Relaxed point defects in Y4Bi4Sn6RhAuO28 (P1)

Each is one defect in a periodic cell, named by the atoms that it adds and removes. Nearby atoms may have rearranged, and its site needn't be the most stable one. Unless it was free, the lattice is the bulk crystal's, which may come from another functional.

O in place of one Bi atom (Au2Bi7O57Rh2Sn12Y8, charge -6, atomic moments summing to 0.9 μB), loosely relaxed in r2SCAN:
88
Lattice="-7.4344 -0.0006 -7.3707 7.4387 0.0344 -7.3748 -0.0247 -10.5173 0.0057" pbc="T T T"
Sn -0.055 -5.165 -14.675
O -0.51 -6.442 -13.165
O 0.156 -3.988 -13.015
Au 1.839 -2.558 -12.883
O -0.568 -9.331 -12.631
O 0.294 -1.263 -12.593
Y -0.075 -5.353 -11.12
Sn -3.773 -10.483 -10.955
Sn -0.037 -10.455 -11.029
Sn 3.638 -10.405 -10.966
O -1.897 -6.968 -11.004
O 1.954 -3.411 -11.037
O -1.891 -0.808 -10.969
O 1.798 -9.663 -10.944
O 1.821 -6.322 -10.882
O -1.864 -4.047 -10.925
O -0.46 -9.19 -9.467
O -4.077 -1.283 -9.452
O -3.45 -9.133 -9.413
O 3.919 -9.107 -9.397
O 0.349 -1.2 -9.427
O 3.34 -1.194 -9.369
Bi 1.926 -7.651 -9.169
Sn -1.903 -7.802 -9.134
Sn 5.489 -7.777 -9.149
Bi 5.42 -2.667 -9.127
Bi -2.03 -2.634 -9.123
Sn 1.843 -2.572 -9.141
Bi -5.47 -7.51 -8.87
O 3.904 -6.474 -8.909
O -3.435 -6.44 -8.856
O -4.02 -3.869 -8.936
O 0.35 -3.9 -8.897
O -0.398 -6.454 -8.842
O 3.414 -3.858 -8.811
Y -0.053 -10.462 -7.453
O -5.584 -5.784 -7.506
O -5.703 -9.541 -7.442
O 5.537 -4.293 -7.407
O -1.864 -4.218 -7.358
O -1.952 -1.103 -7.411
Y 3.608 -10.462 -7.283
Y 7.24 -10.469 -7.278
O -1.824 -8.651 -7.268
O 5.436 -8.726 -7.332
O 1.851 -6.042 -7.319
Rh 3.726 -5.222 -7.287
Rh -3.715 -5.07 -7.333
Sn 0.006 -5.122 -7.313
O -5.771 -1.759 -7.324
O 1.773 -1.604 -7.266
O 5.46 -1.178 -7.293
O 1.777 -9.24 -7.213
Y -3.657 -10.201 -7.096
O -4.995 -8.398 -6.82
O 3.937 -6.565 -5.75
O -3.323 -6.294 -5.755
O -4.016 -3.837 -5.784
O -0.356 -6.311 -5.705
O 0.254 -3.769 -5.718
O 3.735 -4.072 -5.641
Sn 5.509 -7.85 -5.501
Bi 5.477 -2.709 -5.469
Au 1.816 -2.526 -5.458
Bi -1.885 -2.369 -5.464
Bi 1.809 -7.926 -5.368
Sn -1.894 -7.676 -5.448
O -0.168 -0.892 -5.415
O -3.951 -1.109 -5.294
O 3.954 -9.199 -5.171
O 3.41 -1.297 -5.21
O -3.062 -9.246 -5.03
O -0.281 -8.834 -4.988
O 1.794 -9.72 -3.755
Y -3.794 -5.222 -3.834
Y 3.696 -5.216 -3.749
O 1.877 -3.516 -3.687
Sn -0.137 -10.409 -3.647
O -1.905 -6.824 -3.577
Y -0.064 -5.172 -3.636
O -1.927 -3.978 -3.623
O 1.81 -6.37 -3.52
O -1.952 -0.881 -3.49
O 0.352 -1.224 -2.159
O -0.553 -9.257 -2.04
Sn 1.803 -2.594 -1.812
O 0.239 -3.919 -1.575
O -0.382 -6.521 -1.453

O in place of one Au atom (AuBi8O57Rh2Sn12Y8, charge -3), loosely relaxed in r2SCAN:
88
Lattice="-7.4344 -0.0006 -7.3707 7.4387 0.0344 -7.3748 -0.0247 -10.5173 0.0057" pbc="T T T"
Sn -0.056 -5.125 -14.63
O -0.39 -6.513 -13.168
O 0.001 -3.957 -12.995
Bi 1.79 -7.905 -12.759
Bi -1.619 -2.476 -12.824
O 0.105 -1.091 -12.797
O -0.408 -9.048 -12.531
Sn -0.06 -10.48 -11.088
O 1.797 -9.631 -11.149
Y 0.05 -5.067 -11.091
Sn -3.786 -10.46 -10.971
Sn 3.684 -10.408 -11.001
O -1.998 -6.898 -10.992
O 1.794 -6.491 -10.962
Y 3.592 -5.141 -11.043
O -1.92 -0.781 -11.032
O -1.887 -3.976 -10.925
O 1.868 -3.744 -10.901
O -0.436 -9.21 -9.471
O 0.385 -1.178 -9.503
O 3.344 -1.215 -9.459
O -3.47 -9.142 -9.432
O 3.941 -9.113 -9.431
O -4.088 -1.214 -9.415
Sn 1.813 -2.599 -9.251
Sn -1.91 -7.82 -9.167
Sn -5.574 -2.609 -9.171
Sn 5.486 -7.75 -9.139
Bi -1.982 -2.751 -9.051
Bi -5.506 -7.647 -9.004
Bi 1.853 -7.626 -9.028
O -4.025 -3.99 -9.026
Bi 5.405 -2.699 -9.039
O 3.909 -6.417 -8.873
O -3.501 -6.548 -8.818
O -0.362 -6.5 -8.833
O 0.211 -3.826 -8.818
O 3.414 -3.814 -8.781
Y -0.072 -10.401 -7.431
O -5.613 -6.027 -7.354
O 1.809 -6.025 -7.352
O -1.935 -4.309 -7.362
O 5.473 -4.28 -7.398
Y 3.596 -10.487 -7.321
Y 7.237 -10.303 -7.308
O -5.637 -9.335 -7.254
O -1.899 -8.689 -7.298
O 5.462 -8.677 -7.304
Rh -3.776 -5.159 -7.349
Sn -0.062 -5.157 -7.298
Rh 3.621 -5.13 -7.288
O -5.024 -2.008 -7.261
O 1.797 -1.667 -7.331
O -1.819 -1.125 -7.295
O 5.474 -1.116 -7.349
Y -3.745 -10.489 -7.231
O 1.79 -9.214 -7.241
O -5.257 -2.982 -6.191
O -4.047 -3.756 -5.966
O 3.879 -6.477 -5.749
O -0.395 -6.401 -5.708
O -3.463 -6.335 -5.708
O 0.35 -3.911 -5.703
O 3.363 -3.928 -5.737
Sn 5.472 -7.754 -5.474
Sn -1.94 -7.737 -5.478
Au 1.83 -2.563 -5.503
Bi 1.836 -7.888 -5.371
Bi -1.957 -2.33 -5.364
O -3.758 -1.078 -5.265
O 3.951 -9.152 -5.184
O 0.295 -1.199 -5.188
O 3.273 -1.183 -5.248
O -0.418 -9.128 -5.145
O -3.496 -9.003 -5.13
O 1.812 -9.559 -3.677
Y 3.695 -5.178 -3.714
O 1.841 -3.449 -3.689
Sn -0.016 -10.42 -3.552
O -1.906 -6.902 -3.604
Y -0.114 -5.228 -3.607
O -1.965 -4.009 -3.601
O -1.821 -0.765 -3.556
O 1.803 -6.381 -3.54
O -0.465 -9.155 -2.028
O 0.481 -1.113 -1.916
O -0.422 -6.437 -1.473
O 0.303 -3.888 -1.497

O in place of one Au atom (AuBi8O57Rh2Sn12Y8, charge -5), loosely relaxed in r2SCAN:
88
Lattice="-7.4344 -0.0006 -7.3707 7.4387 0.0344 -7.3748 -0.0247 -10.5173 0.0057" pbc="T T T"
Sn -0.067 -5.107 -14.574
O -0.372 -6.473 -13.105
O 0.04 -1.037 -12.968
O 0.007 -3.918 -12.937
Bi 1.81 -7.934 -12.755
Sn -1.945 -7.722 -12.806
Bi -1.647 -2.47 -12.835
O -0.395 -9.018 -12.522
O 1.801 -9.693 -11.175
Sn -0.054 0.006 -11.169
Y 0.069 -5.052 -11.072
O -1.975 -0.715 -11.137
O 1.784 -6.535 -10.976
Y 3.642 -5.207 -11.013
O -1.942 -6.921 -10.94
O -1.888 -4.003 -10.919
O 1.956 -3.87 -10.883
O 0.206 -1.684 -10.166
O 3.405 -1.299 -9.635
O -4.108 -1.256 -9.484
O -0.42 -9.347 -9.433
O -3.467 -9.185 -9.427
O 3.952 -9.142 -9.429
Sn 1.792 -2.573 -9.332
Sn -1.888 -7.881 -9.159
Sn 5.478 -7.725 -9.121
Sn -5.575 -2.668 -9.142
Bi -1.866 -2.733 -9.093
Bi -5.481 -7.647 -8.954
Bi 1.837 -7.606 -8.986
Bi 5.407 -2.71 -9.025
O 3.895 -6.386 -8.86
O -3.91 -3.949 -8.939
O -3.475 -6.576 -8.771
O -0.339 -6.57 -8.751
O 0.261 -3.878 -8.784
O 3.381 -3.728 -8.662
O 1.548 -1.19 -7.831
Y 3.449 -0.072 -7.496
Y 7.187 -10.271 -7.365
O 5.4 -1.089 -7.417
O -1.922 -8.675 -7.277
O 5.504 -8.584 -7.283
O -5.603 -5.976 -7.347
O 1.817 -6.042 -7.299
Rh -3.724 -5.151 -7.32
O -1.889 -4.303 -7.321
O 5.446 -4.264 -7.308
O -4.998 -2.013 -7.262
O -1.777 -1.115 -7.33
Y -3.721 -0.016 -7.324
Y -0.079 -10.289 -7.191
O -5.636 -9.395 -7.241
O 1.821 -9.086 -7.204
Sn -0.037 -5.16 -7.236
Rh 3.619 -5.105 -7.228
O -5.209 -2.963 -6.168
O -3.998 -3.73 -5.956
O -3.477 -6.35 -5.683
O -0.403 -6.406 -5.663
O 3.9 -6.438 -5.688
O 0.37 -3.931 -5.647
O 3.31 -3.911 -5.625
Sn -1.94 -7.726 -5.456
Au 1.831 -2.537 -5.524
Bi 1.974 -7.816 -5.356
Bi -1.906 -2.355 -5.393
O 3.216 -1.081 -5.386
O -3.687 -1.053 -5.336
O 0.331 -1.161 -5.239
O -0.473 -9.157 -5.14
O -3.505 -8.98 -5.115
O 3.939 -9.043 -5.122
Sn 3.603 -10.471 -3.659
Sn -3.713 -10.442 -3.674
O 1.8 -9.542 -3.664
Sn -0.003 -10.429 -3.557
O -1.94 -6.928 -3.582
Y -0.042 -5.191 -3.614
Y 3.62 -5.092 -3.63
O -1.946 -4.034 -3.609
O -1.791 -0.782 -3.577
O 1.836 -6.483 -3.477
O 1.705 -3.829 -3.373
O -0.481 -9.133 -2.057
O 0.506 -1.109 -1.934
O -0.43 -6.39 -1.447
O 0.203 -3.723 -1.234

O in place of one Au atom (AuBi8O57Rh2Sn12Y8, charge -7), loosely relaxed in r2SCAN:
88
Lattice="-7.4344 -0.0006 -7.3707 7.4387 0.0344 -7.3748 -0.0247 -10.5173 0.0057" pbc="T T T"
Sn -0.064 -5.138 -14.571
O -0.369 -6.52 -13.103
O 0.049 -3.948 -12.949
Bi -1.67 -2.532 -12.827
O 0.002 -1.111 -12.758
Bi 1.799 -7.819 -12.73
O -0.396 -9.06 -12.526
Sn -0.093 -10.49 -11.08
O 1.802 -9.707 -11.136
O -1.975 -6.956 -10.965
Y -3.79 -5.172 -10.983
Y 0.084 -4.986 -10.984
O -1.964 -0.766 -11.006
O 1.811 -6.378 -10.912
O -1.897 -3.993 -10.913
O 1.86 -3.683 -10.881
O 0.244 -1.352 -9.665
O 3.474 -1.366 -9.655
O 3.947 -9.167 -9.458
O -4.081 -1.408 -9.548
O -3.462 -9.213 -9.403
O -0.433 -9.241 -9.448
Sn 1.843 -2.547 -9.229
Sn -1.908 -7.832 -9.148
Sn 5.513 -7.816 -9.13
Sn -5.61 -2.726 -9.14
Bi -2.01 -2.66 -9.096
Bi 5.439 -2.702 -9.064
Bi -5.552 -7.634 -8.97
Bi 1.931 -7.612 -9.012
O -3.515 -6.532 -8.843
O -0.366 -6.489 -8.803
O 3.94 -6.49 -8.787
O -3.907 -3.94 -8.813
O 0.314 -3.844 -8.737
O 3.414 -3.812 -8.706
O 1.846 -1.23 -7.677
Y 0.028 -10.491 -7.38
O -1.864 -1.084 -7.365
O 5.495 -1.108 -7.368
Y 3.595 -10.473 -7.327
Y 7.332 -10.381 -7.288
O 1.815 -9.11 -7.268
O 5.457 -8.672 -7.283
O -1.923 -8.624 -7.281
O 1.829 -6.088 -7.292
O -5.591 -6.003 -7.27
O -1.867 -4.331 -7.316
O 5.464 -4.301 -7.29
O -5.574 -0.846 -7.311
Y -3.693 -10.33 -7.186
O -5.631 -9.03 -7.221
Rh -3.684 -5.203 -7.244
Sn -0.012 -5.161 -7.24
Rh 3.644 -5.158 -7.223
O -5.665 -2.297 -7.184
O -3.502 -6.501 -5.68
O 3.898 -6.493 -5.686
O -0.379 -6.441 -5.684
O -3.819 -3.955 -5.68
O 0.408 -3.977 -5.616
O 3.336 -3.966 -5.613
Bi -2.148 -2.56 -5.483
Au 1.865 -2.573 -5.499
Bi 1.864 -7.86 -5.377
Sn -1.902 -7.77 -5.431
Sn 5.481 -7.775 -5.45
O -3.805 -1.147 -5.356
O 0.421 -1.142 -5.34
O 3.293 -1.15 -5.329
O -0.406 -9.161 -5.178
O 3.951 -9.144 -5.158
O -3.469 -9.065 -5.142
Y -3.842 -5.077 -3.797
Sn -3.741 -10.51 -3.695
O 1.797 -9.595 -3.645
O -1.886 -6.954 -3.567
O 1.801 -6.49 -3.581
Y -0.001 -5.153 -3.586
O -1.913 -4.017 -3.57
O -1.832 -0.771 -3.641
Sn 0.006 0.003 -3.646
Sn 3.629 0.009 -3.624
O 1.823 -3.898 -3.367
O 0.387 -1.327 -2.151
O -0.448 -9.248 -2.045
O -0.372 -6.542 -1.38
O 0.157 -3.961 -1.434

O in place of one Au atom (AuBi8O57Rh2Sn12Y8, charge -6, atomic moments summing to 1 μB), loosely relaxed in r2SCAN:
88
Lattice="-7.4344 -0.0006 -7.3707 7.4387 0.0344 -7.3748 -0.0247 -10.5173 0.0057" pbc="T T T"
Sn -0.077 -5.134 -14.575
O -0.365 -6.517 -13.096
O 0.039 -3.939 -12.956
Bi -1.677 -2.529 -12.834
O -0.011 -1.111 -12.761
Bi 1.768 -7.849 -12.714
O -0.396 -9.057 -12.518
O 1.8 -9.717 -11.148
Y 3.6 -5.058 -11.14
Sn -0.072 0.019 -11.086
O -2.005 -6.96 -10.954
Y 0.088 -4.982 -10.995
O -1.967 -0.783 -10.989
O 1.815 -6.382 -10.916
O -1.9 -3.99 -10.903
O 1.881 -3.686 -10.895
O 0.227 -1.375 -9.671
O 3.472 -1.364 -9.654
O 3.952 -9.169 -9.463
O -4.081 -1.419 -9.54
O -3.46 -9.21 -9.394
O -0.422 -9.248 -9.448
Sn 1.844 -2.551 -9.234
Sn -1.896 -7.843 -9.14
Sn 5.509 -7.815 -9.13
Sn -5.628 -2.718 -9.139
Bi 5.439 -2.701 -9.077
Bi -1.983 -2.628 -9.117
Bi -5.559 -7.634 -8.958
Bi 1.92 -7.61 -9.002
O -3.487 -6.523 -8.765
O -0.358 -6.497 -8.803
O 3.941 -6.48 -8.787
O -3.927 -3.946 -8.758
O 0.307 -3.848 -8.746
O 3.408 -3.827 -8.717
O 1.836 -1.233 -7.681
Y 0.034 -10.477 -7.375
O -1.853 -1.082 -7.361
O 5.494 -1.121 -7.38
Y 3.594 -10.48 -7.335
Y 7.323 -10.381 -7.29
O 1.821 -9.108 -7.265
O 5.464 -8.673 -7.282
O -1.908 -8.639 -7.277
O 1.831 -6.082 -7.293
O -5.588 -5.961 -7.277
O -1.87 -4.327 -7.309
O 5.455 -4.304 -7.304
O -5.579 -0.854 -7.302
Y -3.697 -10.329 -7.188
O -5.641 -9.03 -7.22
Rh -3.691 -5.163 -7.229
Sn -0.01 -5.165 -7.241
Rh 3.642 -5.156 -7.231
O -5.66 -2.303 -7.177
O -3.495 -6.493 -5.719
O 3.907 -6.481 -5.694
O -0.38 -6.439 -5.682
O -3.837 -3.97 -5.738
O 0.403 -3.974 -5.618
O 3.335 -3.966 -5.633
Au 1.862 -2.575 -5.501
Bi -2.085 -2.501 -5.472
Bi 1.869 -7.871 -5.368
Sn -1.894 -7.776 -5.433
Sn 5.479 -7.773 -5.448
O -3.795 -1.164 -5.359
O 0.404 -1.156 -5.331
O 3.286 -1.147 -5.327
O -0.394 -9.16 -5.173
O 3.953 -9.143 -5.151
O -3.468 -9.066 -5.147
Sn -3.741 -10.511 -3.697
O -1.827 -0.781 -3.661
Sn -0.014 -10.508 -3.634
O 1.801 -9.593 -3.632
O -1.906 -6.948 -3.572
O 1.812 -6.492 -3.571
Y 0.003 -5.154 -3.592
Y 3.651 -5.178 -3.633
O -1.924 -4.016 -3.606
Sn 3.629 0.006 -3.619
O 1.847 -3.901 -3.359
O 0.372 -1.323 -2.145
O -0.444 -9.24 -2.046
O -0.365 -6.545 -1.379
O 0.145 -3.955 -1.445

O in place of one Sn atom (Au2Bi8O57Rh2Sn11Y8, charge -2), loosely relaxed in r2SCAN:
88
Lattice="-7.4344 -0.0006 -7.3707 7.4387 0.0344 -7.3748 -0.0247 -10.5173 0.0057" pbc="T T T"
Sn -0.042 -5.162 -14.689
O -0.437 -6.383 -13.076
O 0.363 -3.864 -13.116
Au 1.885 -2.562 -12.863
Bi 1.9 -7.824 -12.795
O -0.443 -9.175 -12.572
O 0.298 -1.241 -12.597
O 1.803 -9.63 -11.098
O 1.95 -3.446 -11.057
O -1.895 -0.836 -11.053
Sn 3.645 -10.461 -11
Sn -3.783 -10.445 -10.993
Sn -0.047 -10.447 -11.004
O -2.22 -6.998 -11.026
O 1.91 -6.326 -11.018
Y 0.044 -5.118 -10.975
O -1.891 -3.962 -11.007
Y -3.722 -5.2 -10.922
O 4.087 -9.202 -9.464
O -0.51 -9.288 -9.412
O -3.442 -9.159 -9.415
O -4.074 -1.193 -9.406
O 0.332 -1.196 -9.422
O 3.34 -1.226 -9.414
O -0.236 -6.602 -9.328
Sn -1.875 -7.775 -9.177
Sn 5.527 -7.759 -9.17
Bi -5.541 -7.718 -9.108
Bi 1.758 -7.502 -9.054
O 0.2 -3.829 -9.102
Bi -1.674 -2.673 -9.13
Sn -5.559 -2.571 -9.124
Sn 1.803 -2.605 -9.118
Bi 5.441 -2.675 -9.048
O 4.015 -6.399 -8.895
O 3.385 -3.891 -8.879
O -3.471 -6.489 -8.804
O -4.023 -3.932 -8.84
Y -3.746 -10.475 -7.382
Y 3.69 -10.364 -7.411
Y 7.386 -10.397 -7.358
Y -0.061 -10.338 -7.351
O -5.598 -9.234 -7.303
O 1.827 -9.202 -7.288
O -1.881 -8.651 -7.321
O 5.495 -8.659 -7.326
O 1.895 -6.167 -7.311
O -5.636 -6.098 -7.341
Rh -3.82 -5.208 -7.264
Rh 3.631 -5.178 -7.31
O 5.519 -4.24 -7.338
O -5.588 -1.655 -7.273
O 1.795 -1.681 -7.265
O -1.829 -1.13 -7.283
O 5.548 -1.084 -7.282
O -0.936 -5.533 -7.129
O -1.944 -4.49 -7.137
O 3.939 -6.464 -5.781
O -0.788 -6.099 -5.778
O 3.393 -3.934 -5.754
O -3.602 -6.546 -5.719
O -4.034 -3.956 -5.741
Bi 2.019 -7.715 -5.561
Sn -1.982 -7.813 -5.484
Sn 5.512 -7.783 -5.49
O 0.278 -3.758 -5.532
Bi 5.492 -2.5 -5.468
Au 1.855 -2.565 -5.442
Bi -1.674 -2.482 -5.41
O -3.494 -9.19 -5.217
O 3.941 -9.152 -5.241
O -0.426 -9.102 -5.184
O -4.054 -1.288 -5.227
O 3.424 -1.27 -5.238
O 0.32 -1.166 -5.203
O -1.878 -6.919 -3.654
Y -3.697 -5.199 -3.69
Y 0.022 -5.079 -3.665
O -1.868 -0.783 -3.727
Sn -0.029 -10.389 -3.602
O 1.825 -9.588 -3.648
O 1.817 -6.35 -3.609
O -1.879 -3.947 -3.558
O 1.952 -3.45 -3.627
O 0.372 -1.187 -2.051
O -0.39 -9.162 -2.022
O -0.368 -6.475 -1.496
O 0.31 -3.89 -1.516

O in place of one Sn atom (Au2Bi8O57Rh2Sn11Y8, charge -4), loosely relaxed in r2SCAN:
88
Lattice="-7.4344 -0.0006 -7.3707 7.4387 0.0344 -7.3748 -0.0247 -10.5173 0.0057" pbc="T T T"
Sn -0.025 -5.163 -14.69
O -0.391 -6.379 -13.102
O 0.426 -3.903 -13.102
Sn -1.899 -7.732 -12.842
O -0.41 -9.135 -12.564
O 0.343 -1.185 -12.634
O 1.829 -9.582 -11.106
O 1.984 -3.395 -11.064
Sn -3.733 -10.413 -11.04
Sn -0.011 -10.416 -11.015
Sn 3.661 -10.42 -10.966
O -2.003 -6.849 -10.999
O 1.87 -6.333 -11.008
Y 3.712 -5.168 -10.997
Y -3.721 -5.138 -11.027
O -1.885 -3.921 -11.012
O -1.823 -0.806 -10.957
Y -0.035 -5.181 -10.941
O -4.127 -1.197 -9.493
O -0.477 -9.235 -9.428
O 4.043 -9.189 -9.404
O -3.431 -9.131 -9.432
O 3.343 -1.203 -9.416
O 0.387 -1.145 -9.416
Sn 5.498 -7.78 -9.151
Sn -1.853 -7.741 -9.164
Bi -1.648 -2.622 -9.185
Bi -5.468 -7.713 -9.115
O -0.236 -6.522 -9.117
O 0.224 -3.787 -9.135
Bi 5.501 -2.682 -9.06
Sn 1.84 -2.575 -9.12
Bi 1.761 -7.473 -8.963
O -4.099 -3.949 -8.956
O 3.392 -3.9 -8.897
O -3.472 -6.488 -8.829
O 3.986 -6.405 -8.843
Y -0.099 -10.343 -7.365
Y 7.351 -10.329 -7.37
O -5.61 -6.127 -7.364
O -2.044 -4.253 -7.435
O 5.575 -1.066 -7.354
Y -3.78 -0.022 -7.42
Y 3.632 -10.41 -7.313
O -5.588 -9.252 -7.286
O 1.774 -9.195 -7.278
O -1.841 -8.612 -7.328
O 5.573 -8.633 -7.306
Rh -3.826 -5.172 -7.33
Rh 3.688 -5.153 -7.28
O 5.546 -4.227 -7.334
O -5.545 -1.695 -7.331
O 1.871 -1.658 -7.262
O -1.877 -1.124 -7.294
O 1.923 -6.119 -7.233
O -0.97 -5.04 -6.839
O -3.468 -6.489 -5.783
O -0.347 -4.182 -5.842
O -4.048 -3.949 -5.771
O 4.009 -6.362 -5.716
O 3.438 -3.828 -5.716
Sn -1.854 -7.822 -5.463
Bi 1.907 -7.631 -5.527
Au 1.787 -2.667 -5.503
Au -5.553 -2.585 -5.51
Bi 5.432 -2.426 -5.478
Bi -5.437 -7.859 -5.424
Bi -1.898 -2.463 -5.394
O -0.56 -9.429 -5.26
O -0.132 -6.787 -5.299
O -4.097 -1.21 -5.25
O 3.695 -1.061 -5.338
O -3.458 -9.152 -5.201
O 4.03 -9.038 -5.152
O 0.189 -1.469 -5.165
O 1.806 -9.693 -3.715
Y -0.061 -5.287 -3.689
O 1.669 -3.586 -3.717
O -1.918 -0.839 -3.656
Sn -0.038 -10.502 -3.635
O -2.114 -6.955 -3.616
O -1.88 -3.996 -3.552
O 1.91 -6.358 -3.527
O -0.433 -9.191 -2.095
O 0.336 -1.22 -2.047
Sn 1.833 -2.603 -1.849
O -0.391 -6.468 -1.537
O 0.282 -3.879 -1.469

O in place of one Sn atom (Au2Bi8O57Rh2Sn11Y8, charge -6), loosely relaxed in r2SCAN:
88
Lattice="-7.4344 -0.0006 -7.3707 7.4387 0.0344 -7.3748 -0.0247 -10.5173 0.0057" pbc="T T T"
O -0.346 -6.728 -13.314
O -0.06 -4.188 -13.002
O -0.588 -9.367 -12.76
O 0.333 -1.348 -12.651
O 1.724 -9.67 -11.284
O 1.768 -3.526 -11.119
Sn -3.709 0.008 -11.056
Sn -0.066 -0.009 -11.122
Sn 3.631 -10.366 -10.959
O -1.796 -7.015 -11.008
Y -0.019 -5.272 -11.043
O -1.882 -4.077 -10.991
O -1.885 -0.883 -11.047
O 1.921 -6.344 -10.935
O 3.409 -1.483 -9.679
O -3.313 -9.253 -9.464
O -0.431 -9.231 -9.491
O -4.077 -1.252 -9.483
O 0.444 -1.218 -9.531
O 3.412 -9.425 -9.207
Sn 1.862 -2.668 -9.222
Sn -5.578 -2.614 -9.203
Sn -1.911 -7.817 -9.084
Bi 1.875 -7.85 -9.085
Bi -1.972 -2.794 -9.149
Bi 5.505 -2.496 -9.126
O -4.012 -3.907 -8.962
O 0.309 -3.948 -8.961
O -3.422 -6.459 -8.905
O 3.355 -4.059 -8.919
O -0.379 -6.497 -8.837
O 3.906 -6.72 -8.691
O 5.109 -7.53 -8.536
Y -0.009 -0.026 -7.562
Y -3.723 -10.491 -7.512
O 5.517 -4.403 -7.499
O -1.86 -1.205 -7.524
O 4.952 -8.459 -7.424
Sn 7.375 -5.258 -7.353
Rh -3.75 -5.163 -7.367
O -1.89 -4.312 -7.442
O 1.78 -1.648 -7.359
Y 3.594 -10.437 -7.253
O -5.569 -6.054 -7.278
O 1.847 -6.102 -7.272
Rh 3.723 -5.298 -7.277
Sn 0.002 -5.153 -7.334
O -5.457 -1.646 -7.332
O 5.541 -0.983 -7.326
Y -7.305 -0.072 -7.288
O -5.467 -9.243 -7.178
O 1.643 -9.209 -7.198
O -1.874 -8.702 -7.146
O -3.518 -6.435 -5.852
O -0.323 -6.383 -5.781
O -3.949 -3.838 -5.783
O 0.236 -3.753 -5.822
O 3.714 -4.056 -5.696
O 3.941 -6.523 -5.647
Bi 5.538 -2.834 -5.577
Bi -5.406 -7.773 -5.473
Sn 5.488 -7.845 -5.495
Au -5.527 -2.607 -5.528
Au 1.791 -2.531 -5.51
Bi 1.716 -7.791 -5.4
Bi -1.822 -2.19 -5.447
O -3.56 -0.768 -5.408
O -0.186 -0.648 -5.366
O 4.004 -9.241 -5.251
Sn -1.91 -7.605 -5.316
O 3.353 -1.302 -5.242
O -3.453 -8.703 -4.654
O -0.354 -8.588 -4.531
Y -3.705 -5.035 -3.784
O 1.86 -9.664 -3.726
O -1.99 -6.333 -3.725
Y 3.661 -5.233 -3.73
O 1.867 -3.489 -3.714
O 1.779 -6.365 -3.637
Y -0.15 -5.184 -3.568
O -1.856 -3.695 -3.614
Sn -0.074 -10.282 -3.468
O -1.892 -0.609 -3.277
O 0.349 -1.314 -2.16
O -0.05 -9.273 -1.681
Bi 1.6 -7.724 -1.698
O -0.096 -6.396 -1.671
O 0.32 -3.838 -1.407

O in place of one Sn atom (Au2Bi8O57Rh2Sn11Y8, charge -3, atomic moments summing to 0.9 μB), loosely relaxed in r2SCAN:
88
Lattice="-7.4344 -0.0006 -7.3707 7.4387 0.0344 -7.3748 -0.0247 -10.5173 0.0057" pbc="T T T"
Sn -0.021 -5.178 -14.695
O -0.409 -6.408 -13.077
O 0.388 -3.891 -13.111
Sn -1.901 -7.813 -12.862
Au 1.884 -2.559 -12.859
Bi 1.886 -7.817 -12.794
O -0.43 -9.197 -12.582
O 0.333 -1.22 -12.61
O 1.79 -9.608 -11.08
Sn -3.767 -10.468 -10.999
Sn -0.05 -10.465 -11.004
Sn 3.622 -10.449 -10.983
O -2.199 -7.004 -11.033
O 1.911 -6.333 -11.016
Y 0.055 -5.119 -10.958
O -1.87 -3.975 -10.999
O 1.952 -3.43 -11.039
O -1.885 -0.857 -11.028
Y -3.717 -5.201 -10.949
O -0.517 -9.284 -9.429
O -3.451 -9.161 -9.423
O 4.057 -9.191 -9.443
O -4.078 -1.198 -9.406
O 0.333 -1.198 -9.418
O 3.324 -1.224 -9.401
O -0.238 -6.594 -9.308
Sn -1.875 -7.78 -9.178
Sn 5.52 -7.766 -9.175
Bi -5.542 -7.723 -9.121
O 0.207 -3.829 -9.087
Bi -1.683 -2.659 -9.135
Bi 5.451 -2.65 -9.08
Sn -5.554 -2.587 -9.15
Sn 1.804 -2.602 -9.076
Bi 1.763 -7.499 -9.032
O 3.987 -6.413 -8.926
O -3.468 -6.501 -8.804
O -4.009 -3.936 -8.845
O 3.397 -3.883 -8.843
Y -3.767 -10.479 -7.387
Y 3.67 -10.396 -7.393
Y 7.376 -10.417 -7.357
O -5.625 -6.119 -7.355
O 5.56 -4.267 -7.374
Y -0.07 -10.35 -7.341
O -5.615 -9.234 -7.312
O 1.82 -9.204 -7.284
O -1.883 -8.651 -7.313
O 5.515 -8.677 -7.334
O 1.92 -6.16 -7.286
Rh -3.815 -5.209 -7.269
Rh 3.694 -5.212 -7.303
O -5.599 -1.675 -7.289
O -1.871 -1.128 -7.337
O 5.539 -1.098 -7.293
O 1.781 -1.64 -7.246
O -0.938 -5.494 -7.124
O -1.953 -4.462 -7.136
O 3.968 -6.541 -5.819
O -0.796 -6.063 -5.775
O -3.614 -6.538 -5.716
O 3.598 -4.06 -5.713
O -4.056 -3.964 -5.736
Sn -1.987 -7.778 -5.484
Bi 2.011 -7.743 -5.548
O 0.22 -3.665 -5.473
Bi 5.436 -2.58 -5.494
Au 1.857 -2.546 -5.42
Bi -1.665 -2.42 -5.409
O 0.073 -0.982 -5.317
O -3.48 -9.185 -5.204
O 3.966 -9.188 -5.24
O 3.466 -1.311 -5.234
O -4.09 -1.246 -5.236
O -0.374 -8.934 -5.131
O 1.829 -9.636 -3.675
Y -3.692 -5.19 -3.684
Y 0.028 -5.045 -3.693
Sn -0.06 -10.37 -3.633
O -1.906 -6.894 -3.646
O 1.814 -6.349 -3.62
O -1.886 -3.94 -3.553
O 1.998 -3.479 -3.632
O -1.916 -0.778 -3.628
O 0.369 -1.207 -2.094
O -0.397 -9.169 -2.036
O -0.367 -6.498 -1.491
O 0.331 -3.909 -1.525
